Relaxed structures from a DFT study of the reaction O-H* + O-Hf(NEt2)3* → (O)2Hf(NEt2)2* + HNEt2 (later ligand exchange; following O-H* + Hf(NEt2)4 → O-Hf(NEt2)3* + HNEt2; the grafted Hf is bonded to one O of the surface) on amorphous SiO2 with 4.1 OH per nm²

They can include metastable forms and reference structures, such as a clean host or a free molecule. Learned potentials proposed many of the starting structures, and made any amorphous part.

A slab (C12H41HfN3O60Si29), relaxed in r2SCAN+rVV10 with the first 34 atoms held:
146
Lattice="12.0481 0 0 -0.1842 12.0409 0 0 0 30" pbc="T T F"
H 6.495 8.504 6
H 1.397 2.37 6.221
H 5.891 4.253 6.189
H 11.44 11.547 6.236
O 0.269 11.591 6.618
O 0.771 2.226 6.933
O 8.161 3.645 7.092
H 10.633 4.226 7.212
Si 6.606 3.958 7.436
Si 6.571 8.685 7.449
Si 0.771 0.764 7.654
O 7.192 10.182 7.744
H 2.94 4.14 7.884
Si 9.444 3.98 8.027
O 5.941 2.668 8.148
O 7.549 7.546 8.092
O 5.076 8.57 8.086
O 2.237 0.405 8.21
O 6.488 5.182 8.481
O 9.145 0.083 8.704
O 11.695 0.874 8.784
O 9.067 5.368 8.81
O 3.884 10.753 8.875
O 9.703 2.679 8.951
Si 7.654 6.183 8.968
Si 7.948 10.878 9.001
Si 3.326 0.06 9.346
Si 10.2 1.178 9.301
Si 4.285 9.267 9.312
O 8.806 9.659 9.647
O 2.968 8.441 9.835
O 6.863 11.426 10.101
O 5.329 9.28 10.562
O 2.308 11.819 10.685
Si 3.003 4.289 9.328
O 2.98 5.884 9.461
O 4.472 1.167 9.664
Si 5.364 2.522 9.676
O 4.379 3.754 9.984
O 1.8 3.559 10.14
O 7.332 6.442 10.53
Si 2.843 7.019 10.572
O 6.506 2.651 10.847
O 10.325 1.079 10.904
Si 9.215 9.501 11.21
O 1.401 6.797 11.283
O 10.703 10.024 11.472
O 11.734 3.235 11.56
O 4.142 7.014 11.559
Si 1.305 3.286 11.662
O 9.023 7.992 11.718
Si 7.093 11.478 11.708
O 9.037 3.174 11.768
Si 10.44 2.346 11.915
Si 7.676 7.117 11.949
Si 4.958 8.391 11.906
Si 7.601 2.445 12.036
Si 2.023 0.275 12.147
O 7.901 0.867 12.065
O 8.207 10.392 12.1
O 1.975 1.907 12.224
O 0.339 11.798 12.367
O 6.41 7.998 12.485
O 1.696 4.56 12.612
Si 1.151 6.095 12.731
O 5.846 11.25 12.714
O 3.941 9.216 12.848
Si 11.462 10.561 12.791
O 8.011 6.077 13.124
O 11.674 6.093 13.306
O 0.26 9.289 13.302
O 2.757 11.588 13.272
O 10.674 1.815 13.415
O 7.225 2.775 13.594
O 1.923 7.122 13.738
O 10.436 11.181 13.905
Si 3.336 10.228 13.96
Si 1.122 8.409 14.363
Si 5.914 11.255 14.366
Si 10.318 0.65 14.469
H 7.4 4.34 14.749
Si 8.164 6.382 14.724
O 8.735 0.754 14.777
H 8.006 10.736 14.825
O 6.186 0.731 14.874
Si 7.436 1.76 14.912
Si 11.323 6.362 14.901
O 2.241 9.455 14.884
O 7.139 10.318 14.899
O 4.551 10.627 14.933
H 3.79 2.509 14.987
H 2.64 3.852 14.959
H 4.194 5.55 15.083
O 9.738 6.508 15.07
H 7.355 8.558 15.062
O 7.338 7.615 15.298
O 7.514 5.047 15.408
O 0.035 7.742 15.37
C 3.011 3.02 15.56
H 2.18 2.323 15.707
O 11.234 0.984 15.761
H 11.625 4.287 15.757
O 11.947 5.189 15.823
O 7.511 2.609 16.221
C 4.431 5.675 16.153
H 5.351 6.269 16.182
H 3.31 7.5 16.409
H 11.151 0.456 16.556
H 2.333 6.046 16.645
N 4.702 4.388 16.792
C 3.318 6.485 16.814
C 3.555 3.498 16.904
H 9.449 4.377 17.199
Hf 6.602 4.02 17.403
H 3.858 2.635 17.501
H 2.743 3.984 17.466
H 5.657 1.198 17.557
H 6.332 8.063 17.594
H 3.479 6.555 17.892
H 8.037 0.704 18.038
H 9.141 6.712 18.109
C 9.586 4.611 18.261
H 10.654 4.776 18.412
N 7.36 5.607 18.441
H 6.816 11.371 18.478
C 6.032 1.274 18.584
C 7.253 0.366 18.719
C 8.773 5.834 18.663
C 6.573 7.99 18.655
H 9.284 3.736 18.844
H 7.575 8.399 18.802
N 6.313 2.672 18.899
H 5.453 6.193 19.017
C 6.486 6.543 19.132
H 5.22 0.897 19.221
H 5.874 8.615 19.217
H 7.653 0.386 19.735
H 8.952 6.05 19.73
H 6.699 6.508 20.214
C 6.281 2.958 20.328
H 4.418 4.053 20.346
H 6.887 3.848 20.519
H 4.226 2.332 20.68
H 6.747 2.138 20.892
C 4.867 3.197 20.855
H 4.876 3.396 21.929

A slab (C12H41HfN3O60Si29), relaxed in r2SCAN+rVV10 with the first 34 atoms held:
146
Lattice="12.0481 0 0 -0.1842 12.0409 0 0 0 30" pbc="T T F"
H 6.495 8.504 6
H 1.397 2.37 6.221
H 5.891 4.253 6.189
H 11.44 11.547 6.236
O 0.269 11.591 6.618
O 0.771 2.226 6.933
O 8.161 3.645 7.092
H 10.633 4.226 7.212
Si 6.606 3.958 7.436
Si 6.571 8.685 7.449
Si 0.771 0.764 7.654
O 7.192 10.182 7.744
H 2.94 4.14 7.884
Si 9.444 3.98 8.027
O 5.941 2.668 8.148
O 7.549 7.546 8.092
O 5.076 8.57 8.086
O 2.237 0.405 8.21
O 6.488 5.182 8.481
O 9.145 0.083 8.704
O 11.695 0.874 8.784
O 9.067 5.368 8.81
O 3.884 10.753 8.875
O 9.703 2.679 8.951
Si 7.654 6.183 8.968
Si 7.948 10.878 9.001
Si 3.326 0.06 9.346
Si 10.2 1.178 9.301
Si 4.285 9.267 9.312
O 8.806 9.659 9.647
O 2.968 8.441 9.835
O 6.863 11.426 10.101
O 5.329 9.28 10.562
O 2.308 11.819 10.685
Si 3.004 4.289 9.328
O 2.983 5.885 9.461
O 4.472 1.167 9.664
Si 5.364 2.522 9.675
O 4.38 3.754 9.984
O 1.802 3.56 10.14
O 7.334 6.441 10.531
Si 2.844 7.018 10.572
O 6.507 2.649 10.844
O 10.326 1.081 10.905
Si 9.213 9.501 11.211
O 1.401 6.795 11.282
O 10.699 10.028 11.475
O 11.736 3.238 11.557
O 4.142 7.014 11.56
Si 1.306 3.287 11.661
O 9.023 7.991 11.72
Si 7.092 11.479 11.707
O 9.037 3.175 11.762
Si 10.441 2.35 11.912
Si 4.959 8.39 11.906
Si 7.602 2.446 12.032
Si 7.678 7.114 11.952
Si 2.023 0.275 12.147
O 7.901 0.867 12.068
O 8.203 10.39 12.1
O 1.976 1.908 12.224
O 0.337 11.801 12.369
O 6.41 7.996 12.486
O 1.699 4.56 12.613
Si 1.151 6.095 12.731
O 5.841 11.252 12.708
O 3.942 9.215 12.85
Si 11.456 10.567 12.794
O 8.012 6.073 13.128
O 11.675 6.089 13.306
O 0.251 9.294 13.309
O 2.756 11.588 13.271
O 10.675 1.823 13.414
O 7.222 2.782 13.586
O 1.92 7.127 13.736
O 10.428 11.192 13.905
Si 3.336 10.228 13.959
Si 1.117 8.412 14.364
Si 5.913 11.259 14.359
Si 10.317 0.662 14.47
Si 8.164 6.373 14.731
O 8.737 0.778 14.788
H 7.375 4.344 14.785
H 8.01 10.743 14.809
O 6.184 0.737 14.861
Si 7.428 1.773 14.907
H 2.801 3.789 14.877
Si 11.328 6.353 14.903
O 2.239 9.458 14.883
O 7.143 10.327 14.89
O 4.552 10.632 14.932
H 7.377 8.566 15.042
H 4.232 5.58 15.107
O 9.742 6.474 15.078
H 3.804 2.371 15.206
O 7.364 7.628 15.294
O 7.487 5.063 15.429
O 0.029 7.742 15.369
C 3.019 3.014 15.614
H 2.113 2.412 15.738
O 11.24 0.992 15.758
H 11.662 4.284 15.756
O -0.073 5.189 15.821
O 7.478 2.63 16.213
C 4.47 5.72 16.175
H 5.422 6.258 16.196
H 3.468 7.618 16.373
H 11.156 0.465 16.554
H 2.396 6.239 16.637
C 3.406 6.616 16.804
C 3.456 3.62 16.947
N 4.659 4.435 16.852
H 9.416 4.253 17.145
H 5.417 1.496 17.24
H 2.627 4.209 17.361
Hf 6.541 3.966 17.464
H 6.39 8.024 17.54
H 3.642 2.82 17.666
H 7.628 0.441 17.811
H 6.099 11.324 17.763
H 3.562 6.704 17.883
H 9.179 6.588 18.047
C 9.572 4.48 18.204
C 6.695 0.144 18.296
C 5.704 1.307 18.282
H 10.645 4.614 18.35
N 7.376 5.544 18.447
C 8.803 5.726 18.621
C 6.694 7.972 18.586
H 7.721 8.337 18.654
H 4.775 0.998 18.789
H 9.253 3.611 18.789
N 6.197 2.546 18.886
H 5.518 6.24 19.066
C 6.568 6.549 19.125
H 6.064 8.648 19.168
H 6.74 11.863 19.313
H 9.021 5.948 19.679
H 6.824 6.551 20.198
C 6.357 2.404 20.322
H 7.19 1.724 20.557
H 5.455 1.921 20.732
H 7.497 4.204 20.715
H 5.753 4.404 20.867
C 6.581 3.716 21.047
H 6.653 3.54 22.122

A slab (C12H41HfN3O60Si29), relaxed in r2SCAN+rVV10 with the first 34 atoms held:
146
Lattice="12.0481 0 0 -0.1842 12.0409 0 0 0 30" pbc="T T F"
H 6.495 8.504 6
H 1.397 2.37 6.221
H 5.891 4.253 6.189
H 11.44 11.547 6.236
O 0.269 11.591 6.618
O 0.771 2.226 6.933
O 8.161 3.645 7.092
H 10.633 4.226 7.212
Si 6.606 3.958 7.436
Si 6.571 8.685 7.449
Si 0.771 0.764 7.654
O 7.192 10.182 7.744
H 2.94 4.14 7.884
Si 9.444 3.98 8.027
O 5.941 2.668 8.148
O 7.549 7.546 8.092
O 5.076 8.57 8.086
O 2.237 0.405 8.21
O 6.488 5.182 8.481
O 9.145 0.083 8.704
O 11.695 0.874 8.784
O 9.067 5.368 8.81
O 3.884 10.753 8.875
O 9.703 2.679 8.951
Si 7.654 6.183 8.968
Si 7.948 10.878 9.001
Si 3.326 0.06 9.346
Si 10.2 1.178 9.301
Si 4.285 9.267 9.312
O 8.806 9.659 9.647
O 2.968 8.441 9.835
O 6.863 11.426 10.101
O 5.329 9.28 10.562
O 2.308 11.819 10.685
Si 3.004 4.29 9.328
O 2.983 5.885 9.461
O 4.472 1.167 9.664
Si 5.364 2.522 9.675
O 4.379 3.754 9.984
O 1.802 3.562 10.141
O 7.333 6.441 10.531
Si 2.844 7.019 10.572
O 6.507 2.649 10.844
O 10.327 1.081 10.904
Si 9.213 9.5 11.211
O 1.402 6.795 11.284
O 10.699 10.027 11.473
O 11.736 3.238 11.558
O 4.141 7.015 11.561
Si 1.306 3.289 11.662
O 9.023 7.99 11.719
Si 7.093 11.478 11.708
O 9.037 3.175 11.761
Si 10.441 2.35 11.912
Si 4.959 8.391 11.906
Si 7.602 2.445 12.032
Si 7.677 7.114 11.952
Si 2.022 0.276 12.146
O 7.902 0.866 12.067
O 8.204 10.39 12.1
O 1.976 1.909 12.224
O 0.337 11.802 12.366
O 6.41 7.997 12.485
O 1.698 4.561 12.616
Si 1.152 6.096 12.733
O 5.843 11.251 12.71
Si 11.457 10.566 12.791
O 3.942 9.217 12.85
O 8.009 6.072 13.127
O 11.675 6.091 13.309
O 0.255 9.293 13.302
O 2.756 11.59 13.272
O 10.672 1.823 13.415
O 7.225 2.781 13.587
O 1.921 7.128 13.737
O 10.431 11.19 13.904
Si 3.335 10.231 13.959
Si 1.118 8.414 14.362
Si 5.913 11.261 14.361
Si 10.319 0.66 14.47
Si 8.161 6.378 14.729
O 8.738 0.772 14.791
H 7.387 4.343 14.79
H 8.004 10.76 14.843
O 6.186 0.739 14.862
Si 7.432 1.773 14.908
H 2.752 3.799 14.907
Si 11.323 6.361 14.904
O 2.237 9.462 14.883
O 7.141 10.33 14.897
O 4.551 10.634 14.932
H 7.375 8.569 15.044
H 4.222 5.556 15.101
O 9.738 6.495 15.072
H 3.774 2.385 15.195
O 7.351 7.628 15.287
O 7.496 5.064 15.432
O 0.03 7.747 15.369
C 2.993 3.017 15.629
O 11.247 0.99 15.754
H 2.096 2.406 15.767
H 11.639 4.294 15.765
O 11.958 5.197 15.83
O 7.486 2.631 16.212
C 4.466 5.703 16.167
H 5.417 6.243 16.179
H 3.464 7.602 16.362
H 11.178 0.455 16.547
H 2.393 6.224 16.636
N 4.66 4.423 16.85
C 3.404 6.602 16.797
C 3.458 3.608 16.959
H 5.432 1.484 17.248
H 9.415 4.251 17.166
H 2.638 4.195 17.395
Hf 6.544 3.965 17.464
H 6.377 8.023 17.525
H 3.656 2.801 17.667
H 7.66 0.461 17.804
H 6.148 11.324 17.769
H 3.564 6.693 17.874
H 9.166 6.599 18.036
C 9.569 4.495 18.222
C 6.735 0.151 18.297
C 5.728 1.299 18.288
H 10.641 4.637 18.366
N 7.367 5.551 18.445
C 8.793 5.743 18.62
C 6.673 7.976 18.573
H 7.698 8.348 18.649
H 4.807 0.978 18.801
H 9.254 3.633 18.819
N 6.208 2.546 18.888
H 5.503 6.24 19.052
C 6.551 6.555 19.116
H 6.034 8.651 19.148
H 6.793 11.876 19.312
H 9.006 5.979 19.676
H 6.802 6.56 20.19
C 6.37 2.409 20.325
H 7.214 1.743 20.561
H 5.476 1.913 20.735
H 7.481 4.228 20.715
H 5.734 4.401 20.866
C 6.572 3.726 21.048
H 6.647 3.553 22.123

A slab (C12H41HfN3O60Si29), relaxed in r2SCAN+rVV10 with the first 34 atoms held:
146
Lattice="12.0481 0 0 -0.1842 12.0409 0 0 0 30" pbc="T T F"
H 6.495 8.504 6
H 1.397 2.37 6.221
H 5.891 4.253 6.189
H 11.44 11.547 6.236
O 0.269 11.59 6.618
O 0.771 2.226 6.933
O 8.161 3.645 7.092
H 10.634 4.226 7.212
Si 6.606 3.958 7.436
Si 6.571 8.685 7.449
Si 0.771 0.764 7.654
O 7.192 10.182 7.744
H 2.94 4.14 7.884
Si 9.444 3.98 8.027
O 5.941 2.668 8.148
O 7.549 7.546 8.092
O 5.076 8.57 8.086
O 2.237 0.405 8.21
O 6.488 5.182 8.481
O 9.145 0.083 8.704
O 11.695 0.874 8.784
O 9.067 5.368 8.81
O 3.884 10.753 8.875
O 9.703 2.679 8.951
Si 7.654 6.183 8.968
Si 7.948 10.878 9
Si 3.326 0.06 9.346
Si 10.2 1.178 9.301
Si 4.285 9.267 9.312
O 8.806 9.659 9.647
O 2.968 8.441 9.835
O 6.863 11.426 10.101
O 5.329 9.28 10.562
O 2.308 11.819 10.685
Si 3.015 4.297 9.33
O 3.018 5.893 9.456
O 4.472 1.163 9.66
Si 5.364 2.515 9.668
O 4.384 3.746 9.989
O 1.807 3.597 10.155
O 7.315 6.428 10.53
Si 2.848 7.019 10.571
O 6.53 2.618 10.807
O 10.345 1.096 10.904
Si 9.198 9.472 11.214
O 1.403 6.781 11.268
O 10.68 10.006 11.499
O 11.733 3.274 11.55
O 4.134 7.028 11.576
Si 1.301 3.317 11.672
O 9.001 7.961 11.715
Si 7.105 11.489 11.701
O 9.042 3.179 11.77
Si 10.454 2.366 11.916
Si 4.965 8.396 11.911
Si 7.61 2.437 12.005
Si 7.66 7.075 11.963
Si 2.008 0.288 12.139
O 7.953 0.86 12.057
O 8.178 10.361 12.105
O 1.959 1.921 12.214
O 0.326 11.804 12.372
O 6.409 7.986 12.498
O 1.695 4.581 12.642
Si 1.167 6.128 12.744
O 5.853 11.303 12.707
Si 11.422 10.589 12.809
O 3.977 9.252 12.858
O 7.957 6.011 13.131
O 11.712 6.161 13.349
O 2.76 11.619 13.264
O 10.716 1.837 13.411
O 0.237 9.343 13.362
O 7.131 2.775 13.516
O 1.963 7.192 13.695
O 10.352 11.23 13.877
Si 3.364 10.274 13.954
Si 1.166 8.46 14.363
H 7.976 10.309 14.369
Si 5.952 11.258 14.354
Si 10.305 0.707 14.479
Si 8.292 6.343 14.703
O 9.708 7.148 14.748
O 7.133 10.246 14.836
O 6.228 0.72 14.907
O 8.759 0.991 14.852
Si 7.375 1.859 14.86
H 2.527 3.344 14.866
Si 11.216 6.582 14.872
O 2.282 9.501 14.888
O 4.567 10.685 14.938
H 4.349 4.649 15.063
H 7.016 8.157 15.152
H 3.318 1.833 15.33
O 7.122 7.223 15.384
O 0.148 7.779 15.42
O 8.574 4.991 15.531
C 2.582 2.58 15.644
H 1.6 2.104 15.702
H 7.954 4.247 15.686
O 11.262 0.915 15.768
H 3.862 6.977 15.794
O 11.338 5.338 15.89
H 10.508 4.851 15.995
O 7.243 2.806 16.136
C 4.476 4.936 16.117
H 5.525 5.27 16.204
H 2.534 5.906 16.249
H 11.365 0.191 16.388
C 3.587 6.134 16.431
C 2.966 3.181 16.993
N 4.287 3.789 17.009
H 5.092 0.897 17.095
H 2.203 3.912 17.293
H 5.655 10.608 17.411
H 3.694 6.437 17.474
H 7.021 11.713 17.647
H 6.267 7.259 17.73
H 2.958 2.399 17.759
Hf 6.066 3.237 17.751
H 9.043 3.453 17.779
C 5.273 0.533 18.121
C 6.055 11.397 18.051
H 4.291 0.186 18.479
H 8.705 5.729 18.73
N 6.818 4.779 18.828
C 6.338 7.249 18.818
N 5.729 1.65 18.947
C 8.999 3.611 18.859
H 6.225 10.966 19.039
H 7.347 7.563 19.092
H 10.027 3.685 19.214
C 8.219 4.869 19.211
H 4.957 5.638 19.165
H 5.642 7.988 19.221
H 8.553 2.722 19.319
C 6.008 5.865 19.369
H 8.283 5.044 20.298
C 5.806 1.329 20.36
H 6.114 5.874 20.467
H 6.658 0.666 20.568
H 4.905 0.759 20.64
H 6.815 3.13 21.023
H 5.057 3.227 21.072
C 5.908 2.563 21.237
H 5.924 2.278 22.29

A slab (C8H30HfN2O60Si29), relaxed in r2SCAN+rVV10 with the first 34 atoms held:
130
Lattice="12.0481 0 0 -0.1842 12.0409 0 0 0 30" pbc="T T F"
H 6.495 8.504 6
H 1.397 2.37 6.221
H 5.891 4.253 6.189
H 11.44 11.547 6.236
O 0.269 11.59 6.618
O 0.771 2.226 6.933
O 8.161 3.645 7.092
H 10.634 4.226 7.212
Si 6.606 3.958 7.436
Si 6.571 8.685 7.449
Si 0.771 0.764 7.654
O 7.192 10.182 7.744
H 2.94 4.14 7.884
Si 9.444 3.98 8.027
O 5.941 2.668 8.148
O 7.549 7.546 8.092
O 5.076 8.57 8.086
O 2.237 0.405 8.21
O 6.488 5.182 8.481
O 9.145 0.083 8.704
O 11.695 0.874 8.784
O 9.067 5.368 8.81
O 3.884 10.753 8.875
O 9.703 2.679 8.951
Si 7.654 6.183 8.968
Si 7.948 10.878 9
Si 3.326 0.06 9.346
Si 10.2 1.178 9.301
Si 4.285 9.267 9.312
O 8.806 9.659 9.647
O 2.968 8.441 9.835
O 6.863 11.426 10.101
O 5.329 9.28 10.562
O 2.308 11.819 10.685
Si 3.019 4.298 9.331
O 3.029 5.893 9.462
O 4.475 1.161 9.662
Si 5.368 2.512 9.668
O 4.385 3.74 9.994
O 1.803 3.604 10.152
O 7.302 6.468 10.513
Si 2.858 7.021 10.576
O 6.546 2.619 10.798
O 10.33 1.077 10.902
Si 9.191 9.479 11.218
O 1.413 6.785 11.274
O 11.73 3.248 11.546
O 10.664 10.032 11.502
O 4.139 7.033 11.584
Si 1.299 3.315 11.667
O 9.007 7.968 11.728
Si 7.086 11.482 11.708
Si 10.471 2.319 11.929
O 9.053 3.154 11.855
Si 4.969 8.403 11.922
Si 7.589 2.418 12.025
Si 7.66 7.089 11.954
Si 2.006 0.288 12.136
O 7.948 0.85 12.062
O 8.156 10.348 12.11
O 1.966 1.924 12.209
O 0.315 11.826 12.356
O 6.41 7.978 12.517
O 1.68 4.577 12.643
Si 1.162 6.129 12.743
O 5.838 11.312 12.717
Si 11.417 10.61 12.809
O 3.972 9.257 12.861
O 7.973 5.943 13.023
O 11.695 6.165 13.322
O 0.249 9.363 13.331
O 2.74 11.619 13.269
O 10.748 1.801 13.419
O 7.075 2.78 13.516
H 9.306 3.892 13.699
O 1.939 7.185 13.72
O 10.372 11.245 13.899
Si 3.364 10.279 13.963
H 3.065 2.825 14.343
H 7.867 10.149 14.258
Si 1.145 8.475 14.358
Si 5.946 11.293 14.376
Si 10.276 0.707 14.521
Si 8.546 5.773 14.532
O 9.335 4.332 14.559
H 5.027 4.168 14.792
O 6.197 0.759 14.917
O 8.747 1.073 14.854
Si 7.342 1.898 14.901
H 3.644 5.219 14.911
Si 11.268 6.525 14.885
O 9.692 6.889 14.859
O 2.269 9.504 14.887
O 7.158 10.356 14.874
O 4.553 10.713 14.943
C 3.231 3.144 15.373
C 4.134 4.372 15.409
O 0.084 7.821 15.393
O 7.386 5.851 15.618
H 11.152 4.505 15.727
H 2.254 3.358 15.812
O 11.112 0.89 15.892
H 3.691 2.318 15.92
O 11.658 5.312 15.884
H 11.93 0.407 16.012
O 7.181 2.825 16.178
H 2.21 6.201 16.333
N 4.585 4.742 16.752
Hf 6.577 4.575 16.876
H 3.466 7.222 17.056
C 2.779 6.392 17.242
C 3.544 5.149 17.683
H 2.831 4.329 17.847
H 2.063 6.693 18.01
H 7.545 7.052 18.149
H 9.782 5.95 18.172
H 4.027 5.338 18.647
N 7.202 5.074 18.726
H 7.009 2.333 18.775
C 7.815 6.379 18.971
C 9.335 6.339 19.09
H 5.444 3.081 19.169
H 9.732 7.342 19.261
C 6.459 2.893 19.537
C 7.164 4.196 19.881
H 9.658 5.707 19.918
H 7.378 6.815 19.881
H 8.174 3.973 20.25
H 6.371 2.248 20.412
H 6.634 4.699 20.704

A slab (C8H30HfN2O60Si29), relaxed in r2SCAN+rVV10 with the first 34 atoms held:
130
Lattice="12.0481 0 0 -0.1842 12.0409 0 0 0 30" pbc="T T F"
H 6.495 8.504 6
H 1.397 2.37 6.221
H 5.891 4.253 6.189
H 11.44 11.547 6.236
O 0.269 11.59 6.618
O 0.771 2.226 6.933
O 8.161 3.645 7.092
H 10.634 4.226 7.212
Si 6.606 3.958 7.436
Si 6.571 8.685 7.449
Si 0.771 0.764 7.654
O 7.192 10.182 7.744
H 2.94 4.14 7.884
Si 9.444 3.98 8.027
O 5.941 2.668 8.148
O 7.549 7.546 8.092
O 5.076 8.57 8.086
O 2.237 0.405 8.21
O 6.488 5.182 8.481
O 9.145 0.083 8.704
O 11.695 0.874 8.784
O 9.067 5.368 8.81
O 3.884 10.753 8.875
O 9.703 2.679 8.951
Si 7.654 6.183 8.968
Si 7.948 10.878 9
Si 3.326 0.06 9.346
Si 10.2 1.178 9.301
Si 4.285 9.267 9.312
O 8.806 9.659 9.647
O 2.968 8.441 9.835
O 6.863 11.426 10.101
O 5.329 9.28 10.562
O 2.308 11.819 10.685
Si 3.018 4.298 9.331
O 3.023 5.892 9.465
O 4.475 1.162 9.662
Si 5.367 2.513 9.667
O 4.385 3.742 9.993
O 1.804 3.601 10.154
O 7.302 6.468 10.512
Si 2.857 7.022 10.578
O 6.547 2.621 10.795
O 10.33 1.077 10.902
Si 9.192 9.48 11.218
O 1.413 6.788 11.281
O 10.664 10.034 11.503
O 11.733 3.246 11.55
O 4.14 7.032 11.583
Si 1.302 3.314 11.67
O 9.009 7.969 11.727
Si 7.086 11.482 11.708
Si 10.472 2.318 11.93
O 9.054 3.154 11.856
Si 4.971 8.401 11.922
Si 7.59 2.419 12.022
Si 7.662 7.088 11.954
Si 2.008 0.288 12.138
O 7.947 0.85 12.061
O 8.157 10.35 12.11
O 1.971 1.924 12.214
O 0.317 11.826 12.359
O 6.412 7.976 12.517
O 1.681 4.577 12.645
Si 1.161 6.128 12.748
O 5.837 11.311 12.715
Si 11.418 10.61 12.81
O 3.973 9.254 12.861
O 7.981 5.941 13.018
O 11.694 6.163 13.327
O 0.251 9.362 13.332
O 2.741 11.616 13.27
O 10.746 1.8 13.421
O 7.072 2.78 13.511
H 9.309 3.893 13.706
O 1.938 7.183 13.727
O 10.374 11.245 13.902
Si 3.364 10.275 13.963
H 7.864 10.148 14.249
Si 1.143 8.474 14.361
Si 5.944 11.291 14.374
Si 10.273 0.706 14.522
H 2.894 2.814 14.535
Si 8.537 5.771 14.535
O 9.328 4.33 14.567
O 6.191 0.759 14.914
O 8.742 1.071 14.851
Si 7.338 1.894 14.892
H 4.941 4.105 14.859
Si 11.264 6.524 14.89
O 9.687 6.886 14.866
O 2.268 9.504 14.889
O 7.162 10.362 14.872
O 4.553 10.709 14.943
H 3.573 5.172 15.015
O 0.079 7.823 15.394
C 3.165 3.115 15.548
C 4.08 4.334 15.511
O 7.365 5.847 15.603
H 11.151 4.508 15.736
O 11.1 0.892 15.898
O 11.656 5.315 15.892
H 11.924 0.419 16.019
H 3.667 2.276 16.036
H 2.241 3.334 16.088
O 7.174 2.824 16.17
H 2.196 6.215 16.442
N 4.593 4.738 16.82
Hf 6.59 4.556 16.886
H 3.526 7.248 16.995
C 2.838 6.452 17.291
C 3.603 5.223 17.77
H 8.727 7.24 17.834
H 2.887 4.428 18.019
H 2.19 6.829 18.085
H 6.292 6.753 18.122
H 8.797 2.733 18.513
N 7.315 5.019 18.696
H 4.13 5.458 18.7
C 8.233 7.359 18.799
C 7.023 6.438 18.892
H 7.928 8.402 18.899
H 7.332 2.412 19.449
C 8.301 2.916 19.468
H 8.955 7.147 19.587
C 8.131 4.404 19.72
H 9.121 4.876 19.767
H 6.5 6.583 19.849
H 8.904 2.458 20.252
H 7.662 4.565 20.704

A slab (C8H30HfN2O60Si29), relaxed in r2SCAN+rVV10 with the first 34 atoms held:
130
Lattice="12.0481 0 0 -0.1842 12.0409 0 0 0 30" pbc="T T F"
H 6.495 8.504 6
H 1.397 2.37 6.221
H 5.891 4.253 6.189
H 11.44 11.547 6.236
O 0.269 11.59 6.618
O 0.771 2.226 6.933
O 8.161 3.645 7.092
H 10.634 4.226 7.212
Si 6.606 3.958 7.436
Si 6.571 8.685 7.449
Si 0.771 0.764 7.654
O 7.192 10.182 7.744
H 2.94 4.14 7.884
Si 9.444 3.98 8.027
O 5.941 2.668 8.148
O 7.549 7.546 8.092
O 5.076 8.57 8.086
O 2.237 0.405 8.21
O 6.488 5.182 8.481
O 9.145 0.083 8.704
O 11.695 0.874 8.784
O 9.067 5.368 8.81
O 3.884 10.753 8.875
O 9.703 2.679 8.951
Si 7.654 6.183 8.968
Si 7.948 10.878 9
Si 3.326 0.06 9.346
Si 10.2 1.178 9.301
Si 4.285 9.267 9.312
O 8.806 9.659 9.647
O 2.968 8.441 9.835
O 6.863 11.426 10.101
O 5.329 9.28 10.562
O 2.308 11.819 10.685
Si 3.022 4.299 9.332
O 3.03 5.893 9.465
O 4.474 1.161 9.661
Si 5.368 2.511 9.667
O 4.388 3.741 9.996
O 1.807 3.603 10.154
O 7.304 6.467 10.513
Si 2.854 7.022 10.577
O 6.55 2.612 10.792
O 10.333 1.074 10.902
Si 9.191 9.48 11.218
O 1.405 6.788 11.269
O 11.733 3.243 11.542
O 10.659 10.046 11.504
O 4.134 7.034 11.587
Si 1.301 3.317 11.668
O 9.012 7.968 11.726
Si 7.087 11.482 11.708
O 9.057 3.158 11.833
Si 10.472 2.321 11.925
Si 4.971 8.401 11.922
Si 7.6 2.415 12.013
Si 7.666 7.086 11.955
Si 2.008 0.294 12.137
O 7.958 0.846 12.06
O 8.149 10.341 12.11
O 1.975 1.931 12.215
O 0.314 11.84 12.359
O 6.412 7.972 12.516
O 1.666 4.586 12.641
Si 1.149 6.139 12.741
O 5.837 11.318 12.713
Si 11.409 10.628 12.811
O 3.979 9.258 12.864
O 7.987 5.943 13.022
O 11.686 6.172 13.33
O 0.238 9.381 13.339
O 2.741 11.619 13.267
O 10.732 1.815 13.423
O 7.097 2.783 13.501
H 9.309 3.894 13.725
H 3.809 4.003 13.682
O 1.929 7.204 13.708
O 10.361 11.264 13.898
Si 3.366 10.282 13.962
H 7.853 10.135 14.244
H 5.335 4.574 14.314
Si 1.137 8.488 14.356
Si 5.946 11.301 14.373
Si 10.268 0.722 14.529
Si 8.537 5.779 14.543
C 4.411 4.05 14.588
O 9.325 4.336 14.583
O 6.196 0.769 14.908
O 8.745 1.1 14.884
Si 7.334 1.915 14.895
H 4.653 3.025 14.878
Si 11.265 6.532 14.897
O 9.687 6.893 14.874
O 2.27 9.51 14.886
O 7.166 10.376 14.873
O 4.555 10.719 14.942
H 3.343 5.753 15.325
O 0.084 7.83 15.396
O 7.356 5.867 15.602
C 3.669 4.773 15.696
H 11.161 4.52 15.763
O 11.116 0.897 15.893
O 11.664 5.331 15.902
H 11.9 0.363 16.03
H 2.753 4.219 15.953
O 7.123 2.86 16.156
Hf 6.504 4.592 16.85
N 4.499 4.926 16.886
H 2.361 6.813 17.062
H 3.915 7.538 17.503
C 3.148 6.826 17.818
H 8.85 7.122 17.844
C 3.747 5.437 18.029
H 6.381 6.828 18.079
H 2.936 4.734 18.272
H 8.553 2.607 18.529
N 7.25 5.013 18.659
H 2.7 7.188 18.745
C 8.347 7.272 18.801
H 4.411 5.456 18.898
C 7.066 6.449 18.86
H 8.121 8.335 18.903
H 7.022 2.413 19.391
C 8.029 2.833 19.46
H 9.034 6.997 19.601
C 7.977 4.329 19.708
H 9.001 4.717 19.79
H 6.535 6.627 19.808
H 8.551 2.325 20.271
H 7.489 4.531 20.675
